Relaxed structures: P-421m AgYTe2(100) on Pnma Ca2Si(100)

4 cells of AgYTe2(100) on 3 of Ca2Si(100), with [001] along [001]; the film is strained by +1.2% and −2.9% in the plane and +1.2% along its normal. The learned potential PET-MAD placed the film on the substrate, for up to three pairs of terminations. DFT then relaxed up to 6 Å on each side of the interface, with the rest of the substrate held and the rest of the film rigid, and the same atoms of each slab alone.

The interface (28 Ag, 72 Ca, 36 Si, 56 Te and 28 Y atoms), relaxed in r2SCAN+rVV10:
220
Lattice="0 8.9982 0 -14.427 0 0 0 0 64" pbc="T T F"
Ca -13.227 7.293 7.467
Ca -8.418 7.293 7.467
Ca -3.609 7.293 7.467
Ca -13.232 3.648 7.94
Ca -8.423 3.648 7.94
Ca -3.614 3.648 7.94
Si -10.822 5.552 8.583
Si -6.013 5.552 8.583
Si -1.204 5.552 8.583
Si -13.226 0.95 8.998
Si -8.417 0.95 8.998
Si -3.608 0.95 8.998
Ca -10.82 8.471 9.636
Ca -6.011 8.471 9.636
Ca -1.202 8.471 9.636
Ca -10.818 2.896 10.522
Ca -6.009 2.896 10.522
Ca -1.2 2.896 10.522
Ca -13.221 6.114 10.884
Ca -8.412 6.114 10.884
Ca -3.603 6.114 10.884
Ca -13.225 0.677 11.962
Ca -8.416 0.677 11.962
Ca -3.607 0.677 11.962
Si -10.82 8.062 12.622
Si -6.011 8.062 12.622
Si -1.202 8.062 12.622
Si -13.225 3.563 12.669
Si -8.416 3.563 12.669
Si -3.607 3.563 12.669
Ca -10.82 5.175 13.371
Ca -6.011 5.175 13.371
Ca -1.202 5.175 13.371
Ca -10.82 1.607 14.397
Ca -6.011 1.607 14.397
Ca -1.202 1.607 14.397
Ca -13.225 7.391 14.688
Ca -8.416 7.391 14.688
Ca -3.607 7.391 14.688
Ca -13.225 3.823 15.715
Ca -8.416 3.823 15.715
Ca -3.607 3.823 15.715
Si -10.82 5.436 16.417
Si -6.011 5.436 16.417
Si -1.202 5.436 16.417
Si -13.225 0.936 16.464
Si -8.416 0.936 16.464
Si -3.607 0.936 16.464
Ca -10.82 8.322 17.166
Ca -6.011 8.322 17.166
Ca -1.202 8.322 17.166
Ca -10.82 2.892 18.192
Ca -6.011 2.892 18.192
Ca -1.202 2.892 18.192
Ca -13.225 6.106 18.483
Ca -8.416 6.106 18.483
Ca -3.607 6.106 18.483
Ca -13.225 0.676 19.509
Ca -8.416 0.676 19.509
Ca -3.607 0.676 19.509
Si -10.82 8.062 20.212
Si -6.011 8.062 20.212
Si -1.202 8.062 20.212
Si -13.225 3.563 20.259
Si -8.416 3.563 20.259
Si -3.607 3.563 20.259
Ca -10.82 5.175 20.96
Ca -6.011 5.175 20.96
Ca -1.202 5.175 20.96
Ca -10.82 1.607 21.987
Ca -6.011 1.607 21.987
Ca -1.202 1.607 21.987
Ca -13.225 7.391 22.278
Ca -8.416 7.391 22.278
Ca -3.607 7.391 22.278
Ca -13.225 3.823 23.304
Ca -8.416 3.823 23.304
Ca -3.607 3.823 23.304
Si -8.41 0.93 23.901
Si -13.238 0.944 23.954
Si -10.82 5.436 24.006
Si -6.011 5.436 24.006
Si -1.202 5.436 24.006
Si -3.631 0.964 24.072
Ca -10.824 8.31 24.632
Ca -6.003 8.307 24.721
Ca -1.238 8.315 24.682
Ca -1.24 2.893 25.845
Ca -10.839 2.952 25.813
Ca -5.971 2.968 25.892
Ca -8.392 6.026 26.178
Ca -13.167 6.091 26.175
Ca -3.707 6.135 26.292
Ca -8.433 0.523 26.887
Ca -13.2 0.601 27.002
Ca -3.732 0.588 27.334
Si -10.841 7.993 27.57
Si -1.215 8.173 27.57
Si -6.121 7.865 27.72
Si -8.456 3.363 27.795
Si -3.49 3.572 27.899
Si -13.143 3.498 27.999
Ca -1.102 5.53 28.838
Ca -10.747 5.323 28.904
Ca -6.329 5.136 29.148
Ca -10.746 1.679 29.256
Ca -1.039 1.978 29.381
Ca -6.645 1.211 29.748
Ag -4.207 3.04 30.186
Te -9.098 0.228 31.541
Te -8.979 4.627 31.542
Te -1.752 8.865 31.562
Te -1.659 4.396 31.671
Ag -5.91 3.065 32.283
Y -3.091 2.15 33.197
Y -10.027 6.912 33.278
Y -10.037 2.438 33.36
Y -2.842 6.729 33.36
Ag -14.388 4.159 33.778
Ag -0.11 8.821 33.755
Te -11.808 0.122 34.519
Te -4.623 8.893 34.528
Te -4.576 4.536 34.576
Te -11.76 4.659 34.585
Te -8.006 2.172 35.398
Te -8.092 6.666 35.429
Te -0.987 2.145 35.498
Te -0.885 6.654 35.531
Ag -10.162 3.384 36.809
Ag -3.116 3.516 36.843
Ag -10.23 7.9 36.794
Ag -3.094 8.014 36.793
Y -13.758 4.334 36.912
Y -6.566 4.381 36.855
Y -13.746 8.883 36.905
Y -6.57 8.854 36.85
Te -12.305 2.141 38.331
Te -5.091 2.141 38.331
Te -12.305 6.64 38.331
Te -5.091 6.64 38.331
Te -8.709 0.185 38.993
Te -1.496 0.185 38.993
Te -8.709 4.684 38.993
Te -1.496 4.684 38.993
Y -10.189 2.474 40.469
Y -2.976 2.474 40.469
Ag -13.794 3.403 40.461
Ag -6.581 3.403 40.461
Y -10.189 6.973 40.469
Y -2.976 6.973 40.469
Ag -13.794 7.902 40.461
Ag -6.581 7.902 40.461
Te -11.667 0.179 41.936
Te -4.454 0.179 41.936
Te -11.667 4.678 41.936
Te -4.454 4.678 41.936
Te -8.052 2.138 42.602
Te -0.839 2.138 42.602
Te -8.052 6.637 42.602
Te -0.839 6.637 42.602
Ag -10.178 3.416 44.069
Ag -2.965 3.416 44.069
Y -13.784 4.345 44.075
Y -6.571 4.345 44.075
Ag -10.178 7.915 44.069
Ag -2.965 7.915 44.069
Y -13.784 8.844 44.075
Y -6.571 8.844 44.075
Te -12.305 2.141 45.544
Te -5.091 2.141 45.544
Te -12.305 6.64 45.544
Te -5.091 6.64 45.544
Te -8.709 0.185 46.206
Te -1.496 0.185 46.206
Te -8.709 4.684 46.206
Te -1.496 4.684 46.206
Y -10.189 2.474 47.682
Y -2.976 2.474 47.682
Ag -13.794 3.403 47.674
Ag -6.581 3.403 47.674
Y -10.189 6.973 47.682
Y -2.976 6.973 47.682
Ag -13.794 7.902 47.674
Ag -6.581 7.902 47.674
Te -11.667 0.179 49.149
Te -4.454 0.179 49.149
Te -11.667 4.678 49.149
Te -4.454 4.678 49.149
Te -8.052 2.138 49.814
Te -0.839 2.138 49.814
Te -8.052 6.637 49.814
Te -0.839 6.637 49.814
Ag -10.057 3.478 51.279
Ag -2.843 3.478 51.279
Y -13.839 4.37 51.28
Y -6.625 4.37 51.28
Ag -10.057 7.977 51.279
Ag -2.843 7.977 51.279
Y -13.839 8.869 51.28
Y -6.625 8.869 51.28
Te -12.212 2.161 52.634
Te -4.998 2.161 52.634
Te -12.212 6.66 52.634
Te -4.998 6.66 52.634
Te -8.591 0.015 53.605
Te -1.377 0.015 53.605
Te -8.591 4.514 53.605
Te -1.377 4.514 53.605
Ag -13.113 4.257 54.426
Ag -5.9 4.257 54.426
Ag -13.113 8.756 54.426
Ag -5.9 8.756 54.426
Y -10.365 2.271 54.944
Y -3.151 2.271 54.944
Y -10.365 6.77 54.944
Y -3.151 6.77 54.944
Te -11.446 0.013 56.566
Te -4.232 0.013 56.566
Te -11.446 4.512 56.566
Te -4.232 4.512 56.566

The strained slab of P-421m AgYTe2(100) alone (28 Ag, 56 Te and 28 Y atoms), relaxed in r2SCAN+rVV10:
112
Lattice="0 8.9982 0 -14.427 0 0 0 0 38.4" pbc="T T F"
Te -8.964 4.457 6.677
Te -1.75 4.457 6.677
Te -8.964 8.956 6.677
Te -1.75 8.956 6.677
Y -10.05 2.22 8.32
Y -2.837 2.22 8.32
Y -10.05 6.72 8.32
Y -2.837 6.72 8.32
Ag -7.326 4.21 8.825
Ag -0.113 4.21 8.825
Ag -7.326 8.709 8.825
Ag -0.113 8.709 8.825
Te -11.846 4.478 9.637
Te -4.632 4.478 9.637
Te -11.846 8.977 9.637
Te -4.632 8.977 9.637
Te -8.214 2.115 10.649
Te -1 2.115 10.649
Te -8.214 6.614 10.649
Te -1 6.614 10.649
Ag -10.365 3.453 11.96
Ag -3.152 3.453 11.96
Y -13.793 4.323 11.998
Y -6.579 4.323 11.998
Ag -10.365 7.952 11.96
Ag -3.152 7.952 11.96
Y -13.793 8.822 11.998
Y -6.579 8.822 11.998
Te -12.362 2.097 13.458
Te -5.148 2.097 13.458
Te -12.362 6.596 13.458
Te -5.148 6.596 13.458
Te -8.766 0.141 14.12
Te -1.552 0.141 14.12
Te -8.766 4.64 14.12
Te -1.552 4.64 14.12
Y -10.246 2.43 15.596
Y -3.033 2.43 15.596
Ag -13.851 3.359 15.588
Ag -6.638 3.359 15.588
Y -10.246 6.929 15.596
Y -3.033 6.929 15.596
Ag -13.851 7.858 15.588
Ag -6.638 7.858 15.588
Te -11.724 0.135 17.063
Te -4.51 0.135 17.063
Te -11.724 4.635 17.063
Te -4.51 4.635 17.063
Te -8.109 2.094 17.729
Te -0.896 2.094 17.729
Te -8.109 6.593 17.729
Te -0.896 6.593 17.729
Ag -10.235 3.372 19.197
Ag -3.021 3.372 19.197
Y -13.841 4.301 19.201
Y -6.628 4.301 19.201
Ag -10.235 7.871 19.197
Ag -3.021 7.871 19.197
Y -13.841 8.8 19.201
Y -6.628 8.8 19.201
Te -12.362 2.097 20.671
Te -5.148 2.097 20.671
Te -12.362 6.596 20.671
Te -5.148 6.596 20.671
Te -8.766 0.141 21.333
Te -1.552 0.141 21.333
Te -8.766 4.64 21.333
Te -1.552 4.64 21.333
Y -10.246 2.43 22.809
Y -3.033 2.43 22.809
Ag -13.851 3.359 22.8
Ag -6.638 3.359 22.8
Y -10.246 6.929 22.809
Y -3.033 6.929 22.809
Ag -13.851 7.858 22.8
Ag -6.638 7.858 22.8
Te -11.724 0.135 24.276
Te -4.51 0.135 24.276
Te -11.724 4.635 24.276
Te -4.51 4.635 24.276
Te -8.109 2.094 24.941
Te -0.896 2.094 24.941
Te -8.109 6.593 24.941
Te -0.896 6.593 24.941
Ag -10.113 3.434 26.406
Ag -2.9 3.434 26.406
Y -13.895 4.326 26.407
Y -6.682 4.326 26.407
Ag -10.113 7.933 26.406
Ag -2.9 7.933 26.406
Y -13.895 8.825 26.407
Y -6.682 8.825 26.407
Te -12.269 2.117 27.761
Te -5.055 2.117 27.761
Te -12.269 6.616 27.761
Te -5.055 6.616 27.761
Te -8.647 4.471 28.732
Te -1.434 4.471 28.732
Te -8.647 8.97 28.732
Te -1.434 8.97 28.732
Ag -13.17 4.213 29.553
Ag -5.956 4.213 29.553
Ag -13.17 8.712 29.553
Ag -5.956 8.712 29.553
Y -10.421 2.227 30.071
Y -3.208 2.227 30.071
Y -10.421 6.726 30.071
Y -3.208 6.726 30.071
Te -11.502 4.468 31.692
Te -4.289 4.468 31.692
Te -11.502 8.967 31.692
Te -4.289 8.967 31.692
